Relaxed surfaces of SnGeTi2Ru4 (I41/amd)

Miller indices refer to the conventional cell with roughly a = 6.2 Å, c = 12.3 Å. A slab's termination, or an adsorbate's site, needn't be the most stable one. Unless it was free, the lattice is the bulk crystal's, which may come from another functional.

A (110) slab (6 Ge, 24 Ru, 6 Sn and 12 Ti atoms), relaxed in r2SCAN:
48
Lattice="7.5238 0 0 -2.4899 7.0999 0 0 0 25.6662" pbc="T T F"
Sn 2.517 3.55 7.052
Ge 0 0 7.379
Ru 2.387 0.882 7.49
Ti 5.045 1.799 7.473
Ti -0.011 5.301 7.473
Ru 2.647 6.218 7.49
Ru -0.004 2.615 7.55
Ru 5.038 4.485 7.55
Ti 1.275 1.782 9.539
Ti 3.759 5.318 9.539
Sn 3.762 0 9.569
Ru 6.284 0.938 9.551
Ru 3.782 2.704 9.567
Ge -1.245 3.55 9.579
Ru 1.252 4.395 9.567
Ru -1.25 6.162 9.551
Ti 5.013 1.78 11.732
Ru 0.038 2.704 11.714
Ge 2.517 3.55 11.747
Ru 4.996 4.396 11.714
Ti 0.021 5.32 11.732
Sn 0 0 11.75
Ru 2.538 0.926 11.792
Ru 2.495 6.174 11.792
Ge 3.762 0 13.919
Ti 1.266 1.77 13.934
Ru 3.74 2.624 13.874
Sn -1.245 3.55 13.916
Ru 1.293 4.476 13.874
Ti 3.768 5.33 13.934
Ru 6.241 0.846 13.953
Ru -1.207 6.254 13.953
Ge 0 0 16.087
Ru 2.497 0.845 16.099
Ti 5.004 1.768 16.127
Ru -0.005 2.612 16.115
Sn 2.517 3.55 16.097
Ru 5.039 4.488 16.115
Ti 0.03 5.332 16.127
Ru 2.537 6.254 16.099
Ru 6.283 0.935 18.116
Ru -1.249 6.165 18.116
Ti 1.234 1.751 18.194
Ru 3.892 2.668 18.176
Ru 1.142 4.432 18.176
Ti 3.8 5.349 18.194
Ge -1.245 3.55 18.287
Sn 3.762 0 18.614

A (102) slab (10 Ge, 40 Ru, 10 Sn and 20 Ti atoms), relaxed in r2SCAN:
80
Lattice="6.1542 0 0 0 17.3834 0 0 0 23.4785" pbc="T T F"
Sn 3.077 6.527 7.048
Sn 3.077 2.127 7.059
Ti 0 2.123 7.448
Ge 3.077 10.897 7.386
Ge 3.077 15.184 7.401
Ru 1.519 4.329 7.51
Ru 4.635 4.329 7.51
Ti 0 6.504 7.461
Ru 1.62 8.799 7.48
Ru 4.535 8.799 7.48
Ti 0 10.88 7.487
Ru 1.654 13.035 7.542
Ru 4.5 13.035 7.542
Ti 0 15.196 7.487
Ru 1.568 17.276 7.551
Ru 4.586 17.276 7.551
Ru 1.488 2.135 9.499
Ru 4.667 2.135 9.499
Ge 0 4.33 9.531
Ti 3.077 4.326 9.458
Ru 1.55 6.484 9.532
Ru 4.604 6.484 9.532
Ti 3.077 8.674 9.531
Ti 3.077 17.365 9.541
Sn 0 8.693 9.573
Ru 1.587 10.869 9.618
Ru 4.567 10.869 9.618
Sn 0 13.023 9.629
Ti 3.077 13.028 9.614
Ru 1.522 15.224 9.581
Ru 4.632 15.224 9.581
Ge 0 17.352 9.573
Ru 1.537 4.38 11.627
Ru 4.617 4.38 11.627
Ti 0 2.157 11.669
Sn 3.077 2.16 11.689
Ti 0 6.507 11.677
Ge 3.077 6.506 11.693
Ru 1.601 8.674 11.739
Ru 4.554 8.674 11.739
Ru 1.475 17.366 11.739
Ru 4.679 17.366 11.739
Ti 0 10.842 11.802
Ge 3.077 10.842 11.785
Ti 0 15.192 11.809
Sn 3.077 15.189 11.79
Ru 1.537 12.968 11.851
Ru 4.617 12.968 11.851
Sn 0 4.325 13.85
Ru 1.522 2.124 13.898
Ru 4.632 2.124 13.898
Ti 3.077 4.321 13.864
Ru 1.587 6.48 13.861
Ru 4.567 6.48 13.861
Sn 0 8.656 13.906
Ti 3.077 8.674 13.948
Ru 1.55 10.864 13.947
Ru 4.604 10.864 13.947
Ge 0 13.019 13.948
Ge 0 17.38 13.906
Ti 3.077 17.367 13.937
Ti 3.077 13.023 14.021
Ru 1.488 15.214 13.98
Ru 4.667 15.214 13.98
Ru 1.568 0.073 15.927
Ru 4.586 0.073 15.927
Ru 1.654 4.313 15.937
Ru 4.5 4.313 15.937
Ti 0 2.152 15.992
Ti 0 6.468 15.991
Ru 1.62 8.55 15.998
Ru 4.535 8.55 15.998
Ti 0 10.844 16.018
Ru 1.519 13.019 15.969
Ru 4.635 13.019 15.969
Ti 0 15.225 16.031
Ge 3.077 2.164 16.077
Ge 3.077 6.451 16.092
Sn 3.077 10.821 16.431
Sn 3.077 15.222 16.419

A (101) slab (8 Ge, 32 Ru, 8 Sn and 16 Ti atoms), relaxed in r2SCAN:
64
Lattice="6.1542 0 0 0 13.7317 0 0 0 25.7031" pbc="T T F"
Sn 0 9.573 7.719
Ru 1.623 11.746 7.664
Ru 4.532 11.746 7.664
Sn 3.077 2.71 7.897
Ti 0 2.548 8.218
Ti 3.077 9.678 8.164
Ru 1.531 0.683 8.834
Ru 4.623 0.683 8.834
Ru 1.494 7.607 8.891
Ru 4.66 7.607 8.891
Ge 0 5.559 9.394
Ti 3.077 5.595 9.376
Ti 0 12.296 9.377
Ge 3.077 12.391 9.548
Ru 1.481 3.461 10.03
Ru 4.674 3.461 10.03
Ru 1.587 10.286 10.112
Ru 4.567 10.286 10.112
Ti 3.077 1.382 10.723
Ge 0 1.352 10.795
Ge 3.077 8.217 10.802
Ti 0 8.25 10.774
Ru 1.556 6.173 11.424
Ru 4.598 6.173 11.424
Ru 1.526 13.072 11.46
Ru 4.628 13.072 11.46
Ti 0 4.12 12.133
Ti 3.077 10.963 12.144
Sn 3.077 4.088 12.157
Sn 0 10.961 12.177
Ru 1.468 2.055 12.832
Ru 4.687 2.055 12.832
Ru 1.61 8.904 12.871
Ru 4.545 8.904 12.871
Sn 0 6.87 13.546
Sn 3.077 13.729 13.526
Ti 3.077 6.839 13.57
Ti 0 13.727 13.559
Ru 1.551 11.618 14.243
Ru 4.603 11.618 14.243
Ru 1.521 4.785 14.279
Ru 4.633 4.785 14.279
Ge 0 2.742 14.901
Ti 3.077 2.709 14.929
Ge 3.077 9.606 14.908
Ti 0 9.577 14.98
Ru 1.49 0.673 15.592
Ru 4.664 0.673 15.592
Ru 1.596 7.498 15.673
Ru 4.558 7.498 15.673
Ge 0 12.299 16.155
Ti 0 5.364 16.327
Ge 3.077 5.4 16.309
Ti 3.077 12.394 16.326
Ru 1.583 3.352 16.812
Ru 4.571 3.352 16.812
Ru 1.546 10.276 16.87
Ru 4.608 10.276 16.87
Ti 0 1.281 17.539
Ti 3.077 8.411 17.485
Sn 0 8.249 17.806
Sn 3.077 1.386 17.984
Ru 1.454 12.944 18.039
Ru 4.7 12.944 18.039

A (103) slab (16 Ge, 64 Ru, 16 Sn and 32 Ti atoms), relaxed in r2SCAN:
128
Lattice="6.1542 0 0 0 22.171 0 0 0 28.3295" pbc="T T F"
Ru 1.689 7.47 7.536
Ru 4.465 7.47 7.536
Ge 3.077 9.485 7.811
Ti 0 9.293 7.886
Ge 0 20.625 7.931
Ti 3.077 20.713 7.906
Sn 0 2.631 8.276
Sn 3.077 13.629 8.317
Ru 1.517 0.374 8.37
Ru 4.637 0.374 8.37
Ru 1.553 11.407 8.383
Ru 4.602 11.407 8.383
Ti 3.077 2.578 8.706
Ti 0 13.539 8.714
Ru 1.588 4.621 9.187
Ru 4.567 4.621 9.187
Ru 1.512 15.643 9.189
Ru 4.642 15.643 9.189
Sn 3.077 17.82 9.185
Sn 0 6.74 9.44
Ti 3.077 6.791 9.492
Ti 0 17.769 9.487
Ru 1.573 20.003 9.824
Ru 4.581 20.003 9.824
Ru 1.516 8.964 9.948
Ru 4.638 8.964 9.948
Ti 3.077 11.051 10.349
Ti 0 0.007 10.356
Ge 0 11.035 10.38
Ge 3.077 22.15 10.366
Ru 1.587 2.119 10.734
Ru 4.567 2.119 10.734
Ru 1.49 13.157 10.752
Ru 4.664 13.157 10.752
Ti 0 4.219 11.139
Ti 3.077 15.289 11.126
Ge 3.077 4.264 11.212
Ge 0 15.295 11.188
Ru 1.544 17.423 11.557
Ru 4.611 17.423 11.557
Ru 1.527 6.33 11.693
Ru 4.627 6.33 11.693
Ti 3.077 19.542 11.989
Sn 0 19.593 12.001
Ti 0 8.483 12.057
Sn 3.077 8.495 12.087
Ru 1.603 21.714 12.45
Ru 4.551 21.714 12.45
Ru 1.478 10.621 12.52
Ru 4.677 10.621 12.52
Sn 0 1.683 12.884
Ti 3.077 1.693 12.862
Ti 0 12.753 12.872
Sn 3.077 12.755 12.907
Ru 1.539 3.854 13.301
Ru 4.615 3.854 13.301
Ru 1.537 14.943 13.262
Ru 4.618 14.943 13.262
Ti 0 17.023 13.683
Ge 3.077 17.01 13.7
Ge 0 5.931 13.756
Ti 3.077 5.937 13.75
Ru 1.602 19.146 14.114
Ru 4.552 19.146 14.114
Ru 1.475 8.068 14.216
Ru 4.679 8.068 14.216
Ge 0 10.203 14.63
Ti 3.077 10.19 14.646
Ti 0 21.276 14.579
Ge 3.077 21.283 14.574
Ru 1.538 1.188 15.029
Ru 4.616 1.188 15.029
Ru 1.54 12.271 15.068
Ru 4.614 12.271 15.068
Sn 3.077 3.36 15.445
Sn 0 14.459 15.423
Ti 0 3.349 15.467
Ti 3.077 14.46 15.458
Ru 1.6 16.592 15.809
Ru 4.555 16.592 15.809
Ru 1.474 5.499 15.88
Ru 4.68 5.499 15.88
Sn 0 18.718 16.242
Sn 3.077 7.62 16.329
Ti 0 7.671 16.341
Ti 3.077 18.73 16.273
Ru 1.55 20.884 16.637
Ru 4.604 20.884 16.637
Ru 1.534 9.79 16.772
Ru 4.621 9.79 16.772
Ge 0 0.778 17.118
Ge 3.077 11.918 17.141
Ti 3.077 0.823 17.19
Ti 0 11.924 17.204
Ru 1.49 2.923 17.596
Ru 4.664 2.923 17.596
Ru 1.587 14.056 17.577
Ru 4.567 14.056 17.577
Ge 3.077 16.179 17.949
Ti 3.077 5.035 17.974
Ge 0 5.063 17.963
Ti 0 16.162 17.981
Ru 1.561 18.249 18.382
Ru 4.593 18.249 18.382
Ru 1.504 7.21 18.506
Ru 4.65 7.21 18.506
Ti 3.077 9.445 18.843
Ti 0 20.423 18.838
Sn 3.077 20.473 18.89
Ru 1.49 0.421 19.143
Ru 4.665 0.421 19.143
Sn 0 9.393 19.145
Ru 1.565 11.57 19.141
Ru 4.589 11.57 19.141
Ti 0 2.464 19.624
Ti 3.077 13.675 19.616
Ru 1.525 15.806 19.947
Ru 4.63 15.806 19.947
Ru 1.56 4.668 19.96
Ru 4.594 4.668 19.96
Sn 0 13.584 20.012
Sn 3.077 2.411 20.054
Ti 0 6.5 20.424
Ge 3.077 6.588 20.399
Ti 3.077 17.92 20.444
Ge 0 17.728 20.519
Ru 1.388 19.743 20.794
Ru 4.766 19.743 20.794
